Relaxed crystal structures

Ba4NiRe2O12 (R3m), relaxed in r2SCAN+U:
{"group": "R3m", "cell": {"a": 5.766, "c": 28.162}, "sites": [["Ba", "3a", 0, 0, 0], ["Ba", "3a", 0, 0, 0.1596], ["Ba", "3a", 0, 0, 0.4119], ["Ba", "3a", 0, 0, 0.5732], ["Ni", "3a", 0, 0, 0.6972], ["Re", "3a", 0, 0, 0.2861], ["Re", "3a", 0, 0, 0.7942], ["O", "9b", 0.1501, 0.8499, 0.7493], ["O", "9b", 0.1564, 0.8436, 0.3274], ["O", "9b", 0.176, 0.824, 0.4928], ["O", "9b", 0.1813, 0.8187, 0.9174]]}

BaNi3O6 (C2/m), relaxed in r2SCAN+U:
{"group": "C2/m", "cell": {"a": 4.944, "b": 8.552, "c": 6.847, "beta": 115.82}, "sites": [["Ba", "2c", 0, 0, 0.5], ["Ni", "2a", 0, 0, 0], ["Ni", "4g", 0, 0.3327, 0], ["O", "4i", 0.4524, 0, 0.1612], ["O", "8j", 0.9199, 0.1789, 0.1626]]}

Ba3Ni3ReO12 (Cm), relaxed in r2SCAN+U:
{"group": "Cm", "cell": {"a": 9.76, "b": 5.546, "c": 9.749, "beta": 108.01}, "sites": [["Ba", "2a", 0, 0, 0], ["Ba", "2a", 0.1486, 0, 0.4936], ["Ba", "2a", 0.4122, 0, 0.2568], ["Ni", "2a", 0.6965, 0, 0.0976], ["Ni", "2a", 0.7741, 0, 0.363], ["Ni", "2a", 0.861, 0, 0.631], ["Re", "2a", 0.2885, 0, 0.8627], ["O", "2a", 0.1006, 0, 0.7594], ["O", "2a", 0.4901, 0, 0.9884], ["O", "2a", 0.6604, 0, 0.4804], ["O", "2a", 0.8807, 0, 0.2281], ["O", "4b", 0.163, 0.2809, 0.2259], ["O", "4b", 0.2533, 0.2376, 0.9928], ["O", "4b", 0.332, 0.2413, 0.7551], ["O", "4b", 0.3864, 0.2851, 0.4934]]}
